Relaxed crystal structures

Bi2GeS4 (R3m), relaxed in r2SCAN+D4:
{"group": "R3m", "cell": {"a": 3.937, "c": 39.039}, "sites": [["Ge", "3a", 0, 0, 0], ["Bi", "3a", 0, 0, 0.1378], ["Bi", "3a", 0, 0, 0.5685], ["S", "3a", 0, 0, 0.2737], ["S", "3a", 0, 0, 0.4338], ["S", "3a", 0, 0, 0.6953], ["S", "3a", 0, 0, 0.8543]]}
